Relaxed structures: amorphous Al62Si21Ti17 oxide

A learned potential made each cell by melting and quenching, and DFT then relaxed it at 0 K.

A cell of the glass, with its volume free (Al24O64Si8Ti6), relaxed in r2SCAN+rVV10:
102
Lattice="10.4472 0 0 0 10.4472 0 0 0 10.4472" pbc="T T T"
Al 8.421 5.1 0.014
O 9.364 8.447 0.176
O 5.401 0.61 0.308
O 3.641 4.282 0.501
O 9.124 3.555 0.585
O 6.697 8.023 0.719
Si 0.377 3.456 0.894
O 0.838 7.375 0.97
O 1.111 10.151 1.152
O 6.293 3.35 1.422
Al 7.85 2.702 1.538
Al 10.385 8.877 1.64
O 8.398 1.081 1.749
O 1.036 2.233 1.674
Al 4.858 4.268 1.693
O 0.583 4.827 1.747
O 7.993 5.889 1.658
Al 5.089 0.18 1.937
Si 6.72 6.947 1.878
O 3.703 9.52 1.86
Al 2.287 1 1.987
O 5.357 6.018 1.959
Ti 1.076 6.386 2.547
O 4.053 1.497 2.592
O 2.925 6.933 2.688
Si 8.036 0.053 2.919
O 9.078 9.234 2.896
O 6.454 10.232 2.91
O 8.578 3.46 2.971
O 3.963 4.005 3.211
Ti 2.752 8.883 3.199
Al 8.626 5.233 3.349
O 0.9 8.341 3.31
O 9.761 6.596 3.443
Al 4.612 6.893 3.366
O 6.403 7.618 3.403
O 2.108 0.206 3.666
Ti 4.458 2.401 4.265
O 1.491 5.369 4.298
O 7.122 5.362 4.299
O 4.112 8.446 4.35
O 8.353 0.766 4.401
O 0.44 2.083 4.439
Ti 9.236 2.555 4.443
Al 3.113 4.85 4.455
Al 10.004 8.141 4.595
O 6.049 2.906 4.671
O 4.247 6.059 4.875
O 9.341 4.453 4.961
Al 1.277 0.703 5.141
Al 6.727 8.237 5.142
O 4.155 1.047 5.506
O 3.058 3.452 5.513
O 8.425 8.262 5.546
Al 0.294 5.311 5.552
Ti 7.312 4.296 5.689
O 0.432 9.669 5.69
O 6.364 9.905 5.756
O 8.211 2.577 6.049
O 10.366 6.915 5.996
Al 4.153 7.547 5.956
Al 7.657 0.789 6.087
O 5.864 7.278 6.383
Si 5.034 0.198 6.571
O 1.627 1.581 6.663
O 4.079 9.256 6.733
Si 2.115 3.101 6.812
O 0.831 4.27 6.944
O 8.041 5.697 6.926
O 2.841 7.037 6.971
O 6.215 1.294 7.126
Al 8.913 7.302 7.068
O 6.115 4.205 7.18
O 8.968 0.338 7.326
Al 0.065 9.758 7.437
Ti 6.504 6.056 8.011
Al 6.419 2.744 8.132
O 2.82 3.575 8.154
O 10.097 8.192 8.157
Al 3.169 9.49 8.229
O 4.21 0.472 8.33
O 7.581 7.591 8.434
Si 3.122 6.801 8.541
O 1.515 10.018 8.498
Al 0.742 4.773 8.734
O 4.415 5.776 8.668
Si 8.601 0.915 8.912
O 7.916 2.374 8.895
O 1.676 6.242 9.095
O 5.021 2.702 9.234
Al 3.966 4.159 9.309
O 3.458 8.176 9.292
O 9.746 5.723 9.437
O 7.595 10.254 9.445
O 6.953 5.202 9.541
O 10.056 0.958 9.559
Al 0.103 7.335 9.745
Si 4.369 1.264 9.766
O 0.896 3.483 9.829
Al 7.756 8.621 9.906
Al 1.195 0.522 10.018
O 2.845 1.204 10.42
